Relaxed structures: P63/mmc Mg(10-11) on Pm-3m VTc(100)

4 cells of Mg(10-11) on 8 of VTc(100), with [11-2-3] along [010]; the film is strained by −0.6% and −2.1% in the plane and +1.0% along its normal. The learned potential PET-MAD placed the film on the substrate, for up to three pairs of terminations. DFT then relaxed up to 6 Å on each side of the interface, with the rest of the substrate held and the rest of the film rigid, and the same atoms of each slab alone.

The interface (Mg40Tc32V32), relaxed in r2SCAN+rVV10:
104
Lattice="-6.0062 0 0 -3.0031 -12.0124 0 0 0 35.84" pbc="T T F"
V -9.005 -12.011 6.911
V -6.002 -12.011 6.911
V -6.002 -9.007 6.911
V -2.999 -9.007 6.911
V -6.002 -6.004 6.911
V -2.999 -6.004 6.911
V -6.002 -3.001 6.911
V -2.999 -3.001 6.911
Tc -7.509 -10.51 8.185
Tc -4.505 -10.51 8.185
Tc -7.509 -7.507 8.185
Tc -4.505 -7.507 8.185
Tc -4.505 -4.503 8.185
Tc -1.502 -4.503 8.185
Tc -4.505 -1.5 8.185
Tc -1.502 -1.5 8.185
V -6.007 -12.011 9.778
V -3.004 -12.011 9.778
V -6.007 -9.008 9.778
V -3.004 -9.008 9.778
V -6.007 -6.005 9.778
V -3.004 -6.005 9.778
V -6.007 -3.002 9.778
V -3.004 -3.002 9.778
Tc -7.508 -10.511 11.218
Tc -4.505 -10.511 11.218
Tc -7.508 -7.508 11.218
Tc -4.505 -7.508 11.218
Tc -4.505 -4.505 11.218
Tc -1.502 -4.505 11.218
Tc -4.505 -1.501 11.218
Tc -1.502 -1.501 11.218
V -6.005 -9.009 12.778
V -3.002 -9.008 12.778
V -6.005 -6.006 12.778
V -3.002 -6.005 12.78
V -6.008 -3.003 12.778
V -3.005 -3.003 12.78
V -3.004 -0.001 12.778
V -0.002 0 12.777
Tc -7.507 -10.51 14.199
Tc -4.505 -10.51 14.2
Tc -7.503 -7.506 14.2
Tc -4.5 -7.506 14.202
Tc -4.506 -4.504 14.202
Tc -1.502 -4.503 14.202
Tc -4.51 -1.502 14.2
Tc -1.507 -1.501 14.203
V -6.001 -9.006 15.791
V -2.999 -9.005 15.793
V -6.001 -6.003 15.794
V -2.997 -6.004 15.8
V -6.015 -3.004 15.793
V -3.009 -3.01 15.801
V -3.011 -0.006 15.793
V -0.01 0 15.79
Tc -7.514 -10.509 17.113
Tc -4.498 -10.507 17.117
Tc -7.475 -7.501 17.123
Tc -4.476 -7.491 17.124
Tc -4.514 -4.497 17.127
Tc -1.491 -4.504 17.132
Tc -4.546 -1.504 17.117
Tc -1.52 -1.507 17.129
Mg -5.94 -9.011 18.926
Mg -3.058 -0.034 18.898
Mg -3.062 -11.985 18.988
Mg -2.958 -8.985 18.954
Mg -5.952 -6.003 19.006
Mg -2.967 -6.001 18.968
Mg -6.042 -2.98 19.022
Mg -3.057 -3.021 18.958
Mg -1.864 -1.605 21.311
Mg -7.189 -7.723 21.378
Mg -1.538 -4.695 21.375
Mg -6.039 -10.656 21.497
Mg -4.165 -7.326 21.49
Mg -4.506 -4.205 21.589
Mg -4.882 -1.159 21.611
Mg -3.044 -10.265 21.755
Mg -5.113 -9.092 23.818
Mg -5.864 -6.089 23.818
Mg -6.614 -3.086 23.818
Mg -1.359 -0.083 23.818
Mg -7.363 -11.283 24.209
Mg -2.108 -8.28 24.209
Mg -2.859 -5.276 24.209
Mg -3.609 -2.273 24.209
Mg -3.488 -10.264 26.257
Mg -4.239 -7.261 26.257
Mg -4.989 -4.258 26.257
Mg -5.74 -1.255 26.257
Mg -6.5 -9.442 26.658
Mg -7.251 -6.439 26.658
Mg -1.995 -3.436 26.658
Mg -2.746 -0.433 26.658
Mg -7.872 -11.441 28.743
Mg -2.616 -8.438 28.743
Mg -3.367 -5.434 28.743
Mg -4.118 -2.431 28.743
Mg -4.858 -10.587 29.071
Mg -5.609 -7.584 29.071
Mg -6.36 -4.581 29.071
Mg -1.104 -1.578 29.071

The strained slab of P63/mmc Mg(10-11) alone (Mg40), relaxed in r2SCAN+rVV10:
40
Lattice="-6.0062 0 0 -3.0031 -12.0124 0 0 0 24" pbc="T T F"
Mg -7.624 -9.778 6.871
Mg -2.368 -6.775 6.871
Mg -3.119 -3.772 6.871
Mg -3.87 -0.768 6.871
Mg -3.86 -11.922 7.208
Mg -4.611 -8.919 7.208
Mg -5.361 -5.916 7.208
Mg -6.112 -2.913 7.208
Mg -5.983 -10.916 9.32
Mg -6.734 -7.913 9.32
Mg -1.478 -4.91 9.32
Mg -2.229 -1.907 9.32
Mg -2.992 -10.095 9.713
Mg -3.743 -7.092 9.713
Mg -4.494 -4.089 9.713
Mg -5.245 -1.086 9.713
Mg -5.134 -9.082 11.805
Mg -5.885 -6.079 11.805
Mg -6.636 -3.076 11.805
Mg -1.381 -0.073 11.805
Mg -7.385 -11.273 12.197
Mg -2.129 -8.269 12.197
Mg -2.88 -5.266 12.197
Mg -3.631 -2.263 12.197
Mg -3.509 -10.254 14.245
Mg -4.26 -7.251 14.245
Mg -5.011 -4.248 14.245
Mg -5.762 -1.245 14.245
Mg -6.522 -9.432 14.645
Mg -7.272 -6.429 14.645
Mg -2.017 -3.426 14.645
Mg -2.768 -0.423 14.645
Mg -7.893 -11.431 16.731
Mg -2.638 -8.427 16.731
Mg -3.389 -5.424 16.731
Mg -4.139 -2.421 16.731
Mg -4.88 -10.577 17.059
Mg -5.631 -7.574 17.059
Mg -6.381 -4.571 17.059
Mg -1.126 -1.567 17.059

The interface (Mg40Tc32V32), relaxed in r2SCAN+rVV10:
104
Lattice="-6.0062 0 0 -3.0031 -12.0124 0 0 0 35.84" pbc="T T F"
Tc -7.502 -10.504 6.818
Tc -4.499 -10.504 6.818
Tc -7.502 -7.5 6.818
Tc -4.499 -7.5 6.818
Tc -4.499 -4.497 6.818
Tc -1.496 -4.497 6.818
Tc -4.499 -1.494 6.818
Tc -1.496 -1.494 6.818
V -6.008 -12.01 8.107
V -3.005 -12.01 8.107
V -6.008 -9.006 8.107
V -3.005 -9.006 8.107
V -6.008 -6.003 8.107
V -3.005 -6.003 8.107
V -6.008 -3 8.107
V -3.005 -3 8.107
Tc -7.508 -10.509 9.706
Tc -4.504 -10.509 9.706
Tc -7.508 -7.505 9.706
Tc -4.504 -7.505 9.706
Tc -4.504 -4.502 9.706
Tc -1.501 -4.502 9.706
Tc -4.504 -1.499 9.706
Tc -1.501 -1.499 9.706
V -6.009 -9.009 11.153
V -3.006 -9.009 11.153
V -6.009 -6.006 11.153
V -3.006 -6.006 11.153
V -6.009 -3.003 11.153
V -3.006 -3.003 11.153
V -3.006 0 11.153
V -0.002 0 11.153
Tc -7.508 -10.51 12.702
Tc -4.505 -10.512 12.701
Tc -7.512 -7.508 12.702
Tc -4.509 -7.509 12.699
Tc -4.509 -4.505 12.701
Tc -1.506 -4.506 12.703
Tc -4.505 -1.501 12.702
Tc -1.502 -1.502 12.702
V -6.013 -9.01 14.139
V -3.001 -9.011 14.14
V -6.017 -6.007 14.138
V -3 -6.008 14.14
V -6.014 -3.005 14.137
V -3 -3.004 14.135
V -3.003 0.001 14.138
V -0.002 0 14.14
Tc -7.499 -10.506 15.721
Tc -4.497 -10.509 15.712
Tc -7.519 -7.511 15.727
Tc -4.52 -7.513 15.699
Tc -4.519 -4.508 15.703
Tc -1.513 -4.509 15.729
Tc -4.5 -1.495 15.71
Tc -1.494 -1.502 15.722
V -5.967 -3.008 17.046
V -3.052 -3.002 17.035
V -8.963 -11.972 17.061
V -5.953 -12.004 17.051
V -5.976 -9.014 17.07
V -3.037 -8.987 17.076
V -6.014 -6.037 17.061
V -3.116 -6.036 17.06
Mg -1.592 -4.55 18.937
Mg -7.453 -10.505 19.04
Mg -7.583 -7.535 19.032
Mg -4.437 -1.473 19.032
Mg -1.421 -1.516 18.973
Mg -4.429 -10.511 19.102
Mg -4.56 -7.486 19.143
Mg -4.598 -4.467 19.093
Mg -6.39 -6.123 21.4
Mg -6.042 -9.214 21.467
Mg -2.66 -0.234 21.458
Mg -8.646 -11.83 21.576
Mg -1.509 -3.165 21.561
Mg -3.002 -8.714 21.678
Mg -3.393 -5.663 21.702
Mg -4.522 -2.746 21.855
Mg -4.354 -10.597 23.907
Mg -5.105 -7.594 23.907
Mg -5.855 -4.591 23.907
Mg -0.6 -1.588 23.907
Mg -7.355 -9.785 24.298
Mg -2.1 -6.782 24.298
Mg -2.85 -3.778 24.298
Mg -3.601 -0.775 24.298
Mg -8.735 -11.769 26.346
Mg -3.479 -8.766 26.346
Mg -4.23 -5.763 26.346
Mg -4.981 -2.76 26.346
Mg -5.741 -10.948 26.747
Mg -6.492 -7.945 26.747
Mg -1.236 -4.941 26.747
Mg -1.987 -1.938 26.747
Mg -7.864 -9.943 28.832
Mg -2.608 -6.94 28.832
Mg -3.359 -3.937 28.832
Mg -4.11 -0.933 28.832
Mg -4.85 -9.089 29.16
Mg -5.601 -6.086 29.16
Mg -6.352 -3.083 29.16
Mg -1.096 -0.08 29.16
